Relaxed structures from a DFT study of H on N's site at the threading mixed (a+c) dislocation in GaN (P63mc)

They can include metastable forms and reference structures, such as a clean host or a free molecule. Learned potentials proposed many of the starting structures, and made any amorphous part.

The defect in the dipole's cell (Ga336HN335, charge -1, net moment 1 μB), relaxed in r2SCAN:
672
Lattice="19.2073 -19.3712 2.4399 18.9034 19.3712 -3.2153 0 0 10.3674" pbc="T T T"
N 13.801 12.115 -1.975
N 21.737 9.203 -1.758
N 17.047 11.968 -1.785
N 23.376 11.982 -1.769
N 20.228 11.968 -1.709
N 15.667 14.828 -1.635
N 18.832 14.753 -1.575
N 21.985 14.751 -1.592
Ga 28.054 7.433 -1.521
Ga 13.691 10.199 -1.48
Ga 26.471 10.15 -1.369
N 20.671 17.531 -1.378
N 17.5 17.565 -1.359
Ga 15.305 7.3 -1.348
Ga 26.627 4.701 -1.16
Ga 24.928 7.411 -1.21
Ga 16.93 10.102 -1.212
Ga 23.326 10.146 -1.164
Ga 15.486 12.942 -1.186
Ga 24.971 12.906 -1.166
Ga 18.563 7.34 -1.119
Ga 21.772 7.377 -1.081
Ga 20.147 10.119 -1.112
Ga 18.649 12.888 -1.053
Ga 23.509 4.641 -0.966
Ga 21.823 12.897 -1.049
Ga 28.59 2.064 -0.859
Ga 20.334 4.606 -0.925
Ga 17.269 15.69 -0.895
Ga 20.434 15.667 -0.877
Ga 25.43 1.918 -0.762
Ga 22.278 1.864 -0.678
Ga 19.118 18.444 -0.654
Ga 35.346 0.944 -0.588
Ga 32.207 1.205 -0.619
Ga 19.122 1.824 -0.649
N 32.578 4.764 -0.379
N 7.093 4.643 -0.271
Ga 12.85 0.54 -0.129
Ga 34.171 3.751 -0.113
N 10.369 4.584 -0.098
N 8.874 7.406 -0.058
Ga 9.893 0.843 0.04
Ga 3.589 0.916 0.08
Ga 6.75 0.913 0.057
N 10.552 10.24 0.112
N 29.561 4.786 0.243
N 12.134 7.335 0.249
Ga 16.774 -3.805 0.296
Ga 5.458 3.696 0.275
Ga 8.668 3.67 0.342
N 13.742 4.408 0.431
N 27.992 7.459 0.419
Ga 7.222 6.478 0.453
N 13.763 10.173 0.491
Ga 11.938 3.583 0.572
N 15.346 7.278 0.626
N 26.425 10.173 0.575
N 12.208 -4.784 0.722
Ga 31.194 4.062 0.703
Ga 10.439 6.427 0.654
N 24.904 7.409 0.736
Ga 15.397 -6.6 0.82
N 26.598 4.681 0.781
N 18.581 7.32 0.843
N 16.953 10.109 0.755
N 20.145 10.124 0.845
N 23.303 10.157 0.786
N 24.926 12.939 0.782
N 15.469 12.96 0.782
N 10.656 -7.452 0.883
N 17.124 4.502 0.928
Ga 29.617 6.588 0.869
N 21.772 7.367 0.872
Ga 12.1 9.225 0.901
N 18.635 12.908 0.907
N 21.794 12.921 0.904
N 20.357 4.575 1.035
N 23.517 4.62 0.984
Ga 13.684 6.298 1.048
Ga 31.811 -5.797 1.145
N 33.502 -1.758 1.112
N 28.64 1.998 1.093
Ga 28.035 9.259 1.056
N 17.243 15.727 1.064
N 20.397 15.703 1.076
N 7.575 -7.4 1.244
Ga 13.847 -4.069 1.179
N 25.46 1.886 1.194
Ga 15.306 9.163 1.247
Ga 13.804 12.02 1.204
Ga 12.286 -6.596 1.33
N 9.246 -4.677 1.274
N 30.292 -0.548 1.342
N 32.245 1.287 1.321
N 15.996 1.646 1.339
N 19.148 1.78 1.309
N 22.305 1.834 1.278
Ga 26.515 6.52 1.295
Ga 24.901 9.236 1.344
N 19.086 18.487 1.3
N 35.366 0.995 1.371
Ga 28.202 3.824 1.367
Ga 16.964 6.394 1.423
Ga 18.541 9.184 1.445
Ga 17.008 11.961 1.449
Ga 10.706 -9.255 1.495
N 6.197 -4.617 1.517
Ga 33.245 -3.661 1.522
N 24.181 -0.918 1.537
N 27.288 -0.808 1.461
Ga 23.382 6.472 1.509
Ga 21.743 9.213 1.473
Ga 20.21 11.962 1.521
Ga 23.377 11.98 1.466
N 11.209 -1.991 1.563
N 21.039 -0.964 1.609
Ga 15.58 3.522 1.574
Ga 25.131 3.735 1.639
Ga 20.202 6.441 1.553
Ga 18.794 14.737 1.65
Ga 21.962 14.738 1.64
Ga 15.61 14.782 1.59
N 29.214 -3.469 1.705
N 8.079 -1.855 1.697
N 14.754 -1.366 1.691
N 17.876 -1.056 1.696
Ga 18.8 3.65 1.73
Ga 21.991 3.694 1.739
Ga 9.185 -6.515 1.785
N 26.111 -3.669 1.827
N 4.928 -1.836 1.789
Ga 35.156 -0.894 1.815
N 12.829 0.57 1.8
N 34.148 3.835 1.822
Ga 20.646 17.509 1.85
Ga 10.846 -3.829 1.852
N 22.96 -3.714 1.864
Ga 32.104 -0.659 1.885
Ga 27.118 1.05 1.896
Ga 17.479 17.53 1.87
N 19.833 -3.754 1.976
N 3.615 0.938 2.034
N 6.775 0.938 2.011
N 9.906 0.882 1.991
Ga 20.782 0.908 2.036
Ga 23.94 0.95 1.974
Ga 30.349 1.409 1.96
N 23.08 -14.732 2.132
N 21.602 -6.5 2.143
N 24.792 -6.471 2.098
Ga 7.796 -3.713 2.149
Ga 28.961 -1.657 2.134
Ga 17.651 0.832 2.082
Ga 33.848 1.977 2.139
N 19.907 -14.737 2.203
N 24.833 -11.974 2.244
N 23.263 -9.24 2.229
N 28.057 -6.406 2.235
N 16.752 -3.887 2.231
Ga 25.823 -1.79 2.236
Ga 14.651 0.579 2.24
N 5.482 3.716 2.233
N 21.632 -11.995 2.263
N 20.088 -9.263 2.338
N 26.488 -9.201 2.285
N 18.462 -6.55 2.345
Ga 4.677 -3.696 2.287
Ga 22.67 -1.844 2.307
N 8.698 3.7 2.305
N 16.786 -14.681 2.392
N 18.476 -11.988 2.427
Ga 19.524 -1.888 2.399
Ga 12.879 -1.397 2.4
Ga 9.72 -1.003 2.393
N 7.239 6.487 2.413
Ga 27.84 -4.488 2.536
Ga 16.376 -2.041 2.514
Ga 3.38 -0.927 2.526
Ga 6.545 -0.931 2.472
N 11.968 3.599 2.528
N 31.077 3.754 2.515
Ga 19.626 -18.462 2.565
N 16.937 -9.272 2.606
Ga 21.447 -4.634 2.634
Ga 24.593 -4.594 2.562
N 10.474 6.434 2.621
Ga 21.487 -15.693 2.74
N 15.342 -11.954 2.748
Ga 11.568 1.705 2.72
Ga 5.229 1.849 2.731
Ga 8.398 1.821 2.738
Ga 23.231 -12.912 2.85
Ga 23.225 -7.382 2.793
Ga 26.447 -7.319 2.829
N 15.339 -6.572 2.758
Ga 18.366 -4.696 2.827
Ga 2.061 1.839 2.761
N 29.555 6.526 2.807
Ga 18.344 -15.696 2.854
Ga 20.067 -12.934 2.941
Ga 21.696 -10.166 2.917
Ga 24.88 -10.124 2.885
Ga 20.078 -7.425 2.919
Ga 7.109 4.616 2.949
Ga 32.683 4.664 2.866
N 12.144 9.195 2.877
Ga 28.103 -10.086 3.018
N 13.794 -9.254 3.004
N 31.467 -6.224 3.034
N 13.728 -3.784 2.996
N 13.746 6.295 3.028
N 27.985 9.23 2.996
Ga 18.552 -10.182 3.105
Ga 29.748 -7.219 3.119
Ga 10.369 4.539 3.113
Ga 16.942 -12.909 3.177
N 12.214 -11.911 3.191
Ga 16.965 -7.456 3.217
N 26.46 6.476 3.239
Ga 8.855 7.385 3.153
N 15.355 9.137 3.222
N 13.866 11.96 3.156
N 12.223 -6.536 3.27
Ga 15.313 -4.734 3.315
N 28.106 3.732 3.305
N 24.874 9.22 3.29
Ga 10.492 10.188 3.314
Ga 15.418 -10.162 3.439
N 10.65 -9.219 3.436
N 16.997 6.367 3.39
N 18.562 9.177 3.405
N 21.739 9.202 3.426
N 17.034 11.964 3.412
N 23.376 11.981 3.415
N 33.256 -3.551 3.507
N 15.54 3.519 3.521
Ga 29.708 4.728 3.488
N 20.195 6.417 3.509
N 23.35 6.441 3.458
Ga 12.089 7.304 3.458
N 20.226 11.966 3.477
N 15.708 14.796 3.541
Ga 13.84 -12.823 3.59
N 25.067 3.683 3.585
N 18.844 14.75 3.606
N 21.989 14.75 3.592
Ga 13.845 -7.461 3.663
N 9.124 -6.471 3.728
N 18.766 3.616 3.69
N 21.944 3.652 3.693
Ga 13.772 4.422 3.665
Ga 28.055 7.433 3.663
Ga 13.734 10.105 3.729
N 10.749 -3.744 3.787
N 35.148 -0.833 3.771
N 32.106 -0.629 3.826
Ga 15.32 7.273 3.844
Ga 26.471 10.15 3.814
N 20.676 17.53 3.806
N 17.507 17.561 3.83
Ga 12.276 -10.125 3.863
N 23.879 0.9 3.93
N 27.056 0.998 3.855
N 30.29 1.314 3.902
Ga 12.36 -4.737 3.969
Ga 31.592 -4.421 4.036
N 17.604 0.787 4.032
N 20.729 0.859 3.989
Ga 26.628 4.701 4.024
Ga 24.929 7.41 3.974
Ga 16.937 10.095 3.976
Ga 23.327 10.145 4.02
Ga 15.433 12.918 4.014
Ga 24.971 12.906 4.018
Ga 10.724 -7.431 4.127
N 7.729 -3.663 4.094
N 28.889 -1.69 4.098
N 33.848 2.058 4.091
Ga 17.088 4.548 4.144
Ga 18.567 7.336 4.066
Ga 21.774 7.376 4.103
Ga 20.149 10.118 4.073
Ga 18.641 12.885 4.132
Ga 21.821 12.897 4.135
N 4.626 -3.655 4.236
N 25.765 -1.84 4.194
N 14.613 0.548 4.173
Ga 23.511 4.641 4.219
N 22.614 -1.896 4.261
Ga 33.514 -1.751 4.34
N 12.825 -1.326 4.335
Ga 28.594 2.064 4.325
Ga 20.336 4.604 4.26
Ga 17.293 15.68 4.307
Ga 20.439 15.665 4.309
N 19.47 -1.945 4.353
N 9.662 -0.951 4.352
N 6.49 -0.884 4.427
Ga 25.433 1.917 4.423
N 19.651 -18.43 4.52
Ga 7.602 -7.399 4.485
Ga 9.276 -4.701 4.519
N 24.551 -4.638 4.519
N 27.767 -4.562 4.522
N 16.372 -2.122 4.464
N 3.334 -0.885 4.479
Ga 19.125 1.821 4.536
Ga 22.281 1.863 4.505
Ga 19.125 18.444 4.532
N 21.39 -4.68 4.584
Ga 30.308 -0.558 4.6
Ga 35.353 0.951 4.595
Ga 32.205 1.213 4.559
Ga 15.977 1.719 4.563
N 21.505 -15.67 4.693
N 23.195 -7.404 4.747
Ga 27.28 -0.781 4.698
N 11.507 1.788 4.677
N 2.017 1.88 4.715
N 5.187 1.887 4.685
N 8.36 1.868 4.694
N 18.35 -15.665 4.804
N 23.237 -12.9 4.804
N 24.878 -10.13 4.843
N 26.434 -7.353 4.793
N 18.284 -4.756 4.771
Ga 6.19 -4.631 4.754
Ga 11.158 -2.077 4.798
Ga 21.022 -0.928 4.837
Ga 24.168 -0.888 4.767
N 32.578 4.764 4.803
N 20.058 -12.92 4.89
N 21.676 -10.167 4.868
N 20.027 -7.448 4.866
Ga 8.049 -1.887 4.925
Ga 14.727 -1.286 4.93
Ga 17.861 -0.996 4.919
N 7.09 4.636 4.911
N 18.514 -10.183 5.05
N 28.115 -10.113 4.986
Ga 26.112 -3.632 5.04
Ga 29.259 -3.445 4.984
Ga 4.901 -1.857 5.018
N 16.913 -12.886 5.119
N 29.756 -7.287 5.115
Ga 22.951 -3.683 5.093
Ga 12.851 0.539 5.055
Ga 34.172 3.753 5.071
N 10.369 4.579 5.085
N 8.862 7.383 5.119
N 16.893 -7.489 5.159
Ga 19.827 -3.717 5.21
Ga 9.894 0.842 5.224
Ga 6.751 0.912 5.241
Ga 18.101 -17.529 5.275
Ga 24.783 -6.441 5.319
N 15.192 -4.827 5.251
Ga 3.59 0.915 5.263
N 10.513 10.164 5.274
Ga 19.958 -14.773 5.437
Ga 23.114 -14.758 5.361
N 15.361 -10.179 5.38
Ga 21.606 -6.474 5.373
Ga 28.023 -6.381 5.433
N 29.561 4.783 5.427
N 12.133 7.324 5.434
N 13.774 -12.861 5.529
Ga 21.662 -12.004 5.495
Ga 24.842 -11.98 5.469
Ga 23.271 -9.226 5.458
Ga 26.474 -9.192 5.508
Ga 16.777 -3.806 5.479
Ga 5.456 3.692 5.459
Ga 8.668 3.668 5.526
Ga 16.86 -14.734 5.632
Ga 20.116 -9.254 5.574
N 13.769 -7.497 5.602
Ga 18.486 -6.522 5.585
N 13.747 4.405 5.618
Ga 7.214 6.466 5.638
N 27.992 7.458 5.603
Ga 18.528 -12.007 5.666
N 13.734 10.193 5.701
N 12.213 -10.154 5.802
Ga 16.986 -9.284 5.848
Ga 11.939 3.581 5.757
Ga 10.435 6.421 5.839
N 15.341 7.285 5.815
N 26.424 10.173 5.759
N 12.208 -4.784 5.906
Ga 31.196 4.064 5.887
N 24.904 7.408 5.92
N 16.942 10.111 5.938
Ga 15.409 -11.991 5.989
Ga 15.398 -6.6 6.003
Ga 31.414 -6.523 6.032
N 31.852 -4.574 5.972
N 26.6 4.678 5.966
N 18.579 7.323 6.028
N 20.14 10.124 6.029
N 23.301 10.157 5.97
N 24.922 12.939 5.966
N 15.396 12.953 5.972
N 10.657 -7.452 6.066
N 17.123 4.505 6.114
Ga 29.616 6.587 6.053
N 21.771 7.367 6.056
Ga 12.082 9.218 6.094
N 18.614 12.907 6.089
N 21.787 12.921 6.088
Ga 13.852 -9.287 6.247
N 20.357 4.576 6.219
N 23.519 4.618 6.169
Ga 13.682 6.299 6.234
Ga 28.034 9.258 6.24
N 33.548 -1.694 6.287
N 28.645 1.988 6.278
N 17.22 15.715 6.258
N 20.387 15.7 6.262
Ga 12.284 -11.952 6.434
N 7.576 -7.4 6.428
Ga 13.848 -4.069 6.362
N 25.467 1.877 6.379
Ga 15.285 9.185 6.438
Ga 13.66 12.113 6.407
Ga 12.287 -6.596 6.514
N 9.247 -4.677 6.458
N 30.309 -0.581 6.527
N 32.242 1.29 6.502
N 15.996 1.648 6.524
N 19.148 1.781 6.494
N 22.307 1.833 6.461
Ga 26.515 6.518 6.479
Ga 24.899 9.236 6.528
N 19.079 18.485 6.485
N 27.306 -0.838 6.644
N 35.376 1.009 6.555
Ga 28.203 3.817 6.551
Ga 16.96 6.4 6.608
Ga 18.533 9.189 6.629
Ga 16.967 11.971 6.617
Ga 23.372 11.98 6.649
Ga 10.707 -9.255 6.678
N 6.199 -4.618 6.701
Ga 33.41 -3.588 6.707
N 11.21 -1.991 6.747
N 24.186 -0.92 6.72
Ga 20.2 6.443 6.736
Ga 23.382 6.471 6.692
Ga 21.74 9.214 6.657
Ga 20.196 11.964 6.702
N 21.041 -0.964 6.792
Ga 15.575 3.524 6.755
Ga 25.134 3.73 6.822
Ga 18.775 14.735 6.836
Ga 21.955 14.738 6.823
Ga 15.515 14.798 6.764
N 8.08 -1.855 6.881
N 14.754 -1.365 6.875
N 17.877 -1.055 6.879
Ga 18.798 3.652 6.914
Ga 21.991 3.694 6.923
Ga 9.185 -6.515 6.969
Ga 10.847 -3.829 7.036
N 22.965 -3.712 7.046
N 26.121 -3.669 6.998
N 29.293 -3.557 6.962
N 4.93 -1.837 6.973
Ga 35.181 -0.87 7.02
N 12.829 0.571 6.984
N 34.146 3.837 7.006
Ga 17.463 17.523 7.049
Ga 20.639 17.508 7.033
Ga 32.123 -0.645 7.081
Ga 27.126 1.036 7.079
Ga 30.353 1.409 7.149
N 18.062 -17.474 7.229
N 19.835 -3.753 7.16
N 3.616 0.938 7.218
N 6.776 0.938 7.195
N 9.907 0.882 7.175
Ga 20.782 0.909 7.22
Ga 23.942 0.949 7.159
N 23.079 -14.734 7.316
N 21.599 -6.498 7.325
N 24.782 -6.472 7.277
Ga 7.797 -3.713 7.333
Ga 28.967 -1.663 7.331
Ga 17.651 0.833 7.265
Ga 33.849 1.981 7.324
N 19.907 -14.737 7.386
N 21.63 -11.995 7.446
N 24.828 -11.98 7.426
N 23.259 -9.24 7.412
N 28.014 -6.426 7.387
N 16.753 -3.886 7.414
Ga 25.82 -1.791 7.426
Ga 14.651 0.581 7.424
N 5.481 3.715 7.417
N 20.086 -9.263 7.521
N 26.477 -9.214 7.469
N 18.461 -6.549 7.528
Ga 4.679 -3.696 7.471
Ga 22.671 -1.843 7.491
N 8.698 3.701 7.489
N 16.787 -14.68 7.576
N 18.475 -11.988 7.611
Ga 19.524 -1.887 7.582
Ga 12.879 -1.397 7.584
Ga 9.72 -1.003 7.577
N 7.236 6.482 7.598
Ga 19.629 -18.46 7.749
Ga 24.589 -4.595 7.745
Ga 27.764 -4.524 7.739
Ga 16.376 -2.04 7.698
Ga 3.382 -0.927 7.71
Ga 6.547 -0.931 7.656
N 11.968 3.603 7.712
N 31.077 3.754 7.699
N 16.937 -9.272 7.789
Ga 21.448 -4.633 7.817
Ga 30.964 -4.419 7.778
N 10.473 6.44 7.805
Ga 21.487 -15.693 7.924
N 15.342 -11.953 7.931
N 15.338 -6.571 7.941
Ga 11.569 1.707 7.904
Ga 2.063 1.839 7.946
Ga 5.23 1.848 7.915
Ga 8.399 1.822 7.922
Ga 18.345 -15.695 8.038
Ga 23.227 -12.915 8.034
Ga 23.216 -7.383 7.977
Ga 26.416 -7.333 8.017
N 31.275 -6.401 7.961
Ga 18.367 -4.695 8.011
N 29.555 6.526 7.99
Ga 20.066 -12.934 8.125
Ga 21.693 -10.166 8.102
Ga 24.87 -10.132 8.071
Ga 20.075 -7.425 8.103
Ga 7.109 4.616 8.134
Ga 32.682 4.665 8.051
N 12.123 9.226 8.067
Ga 28.077 -10.124 8.217
N 13.793 -9.254 8.187
N 13.728 -3.784 8.179
N 13.739 6.309 8.212
N 27.985 9.23 8.18
Ga 18.551 -10.181 8.289
Ga 29.622 -7.324 8.348
Ga 10.37 4.545 8.297
Ga 8.854 7.39 8.34
Ga 16.942 -12.909 8.361
N 12.213 -11.911 8.375
Ga 16.965 -7.456 8.401
N 26.459 6.476 8.422
N 15.325 9.182 8.407
N 12.223 -6.536 8.453
Ga 15.313 -4.734 8.498
N 28.104 3.732 8.489
N 24.873 9.22 8.474
Ga 10.482 10.261 8.494
Ga 15.418 -10.162 8.623
N 10.649 -9.219 8.62
N 33.207 -3.554 8.619
N 16.986 6.382 8.573
N 23.349 6.442 8.642
Ga 12.084 7.329 8.64
N 18.556 9.181 8.589
N 15.535 3.525 8.702
Ga 29.707 4.727 8.672
N 20.192 6.419 8.693
Ga 13.839 -12.823 8.774
Ga 13.845 -7.46 8.846
N 25.066 3.684 8.768
Ga 13.768 4.432 8.846
N 9.123 -6.471 8.912
N 18.761 3.621 8.873
N 21.942 3.653 8.877
Ga 12.276 -10.126 9.047
N 10.748 -3.744 8.97
N 35.128 -0.838 8.97
N 32.099 -0.63 9.018
N 27.05 0.997 9.034
N 23.875 0.901 9.114
N 30.285 1.314 9.085
Ga 12.359 -4.737 9.152
N 17.602 0.789 9.215
N 20.726 0.86 9.173
Ga 10.723 -7.431 9.311
N 7.727 -3.663 9.278
N 28.871 -1.682 9.269
N 33.845 2.058 9.273
Ga 17.081 4.556 9.324
H 30.539 -3.975 9.411
N 4.622 -3.655 9.421
N 22.607 -1.894 9.444
N 25.755 -1.841 9.379
N 14.612 0.55 9.357
N 19.466 -1.944 9.536
Ga 33.471 -1.819 9.503
N 12.824 -1.325 9.519
N 9.661 -0.95 9.536
N 16.37 -2.121 9.647
N 6.488 -0.884 9.611
N 19.653 -18.429 9.705
Ga 7.6 -7.399 9.669
Ga 9.275 -4.701 9.703
N 24.527 -4.638 9.699
N 27.697 -4.578 9.688
N 3.331 -0.885 9.664
Ga 15.975 1.722 9.745
N 21.38 -4.68 9.766
Ga 30.296 -0.556 9.784
N 21.505 -15.671 9.877
N 23.178 -7.406 9.93
Ga 6.188 -4.631 9.938
Ga 27.268 -0.776 9.887
N 11.506 1.79 9.861
N 2.016 1.879 9.899
N 5.187 1.889 9.87
N 8.359 1.87 9.878
N 18.352 -15.66 9.987
N 23.235 -12.901 9.988
N 24.869 -10.134 10.028
N 20.02 -7.449 10.05
N 26.388 -7.354 9.978
N 18.279 -4.756 9.954
Ga 11.157 -2.077 9.981
Ga 21.018 -0.927 10.021
Ga 24.161 -0.887 9.952
N 20.057 -12.919 10.074
N 21.672 -10.168 10.052
Ga 8.047 -1.886 10.108
Ga 14.726 -1.284 10.113
Ga 17.858 -0.995 10.102
N 18.512 -10.183 10.234
N 28.101 -10.124 10.179
Ga 26.082 -3.638 10.241
Ga 29.139 -3.423 10.202
Ga 4.898 -1.857 10.202
N 16.912 -12.886 10.302
N 16.89 -7.489 10.343
N 29.612 -7.309 10.254
Ga 22.938 -3.682 10.278
N 15.189 -4.827 10.435
Ga 19.821 -3.716 10.394
Ga 18.107 -17.522 10.462
Ga 23.114 -14.758 10.545
Ga 24.761 -6.441 10.506
Ga 19.959 -14.771 10.621
N 15.36 -10.179 10.564
Ga 23.266 -9.226 10.642
Ga 21.597 -6.473 10.558
Ga 27.997 -6.39 10.623
N 13.773 -12.861 10.713
Ga 21.661 -12.004 10.679
Ga 24.841 -11.981 10.653
Ga 26.469 -9.19 10.687
Ga 16.86 -14.733 10.816
Ga 20.113 -9.254 10.758
N 13.767 -7.497 10.786
Ga 18.482 -6.522 10.77
Ga 18.527 -12.007 10.85
N 12.212 -10.154 10.986
Ga 16.985 -9.284 11.031
Ga 15.408 -11.991 11.173
Ga 13.851 -9.286 11.431
Ga 12.283 -11.952 11.618
N 18.059 -17.475 12.415
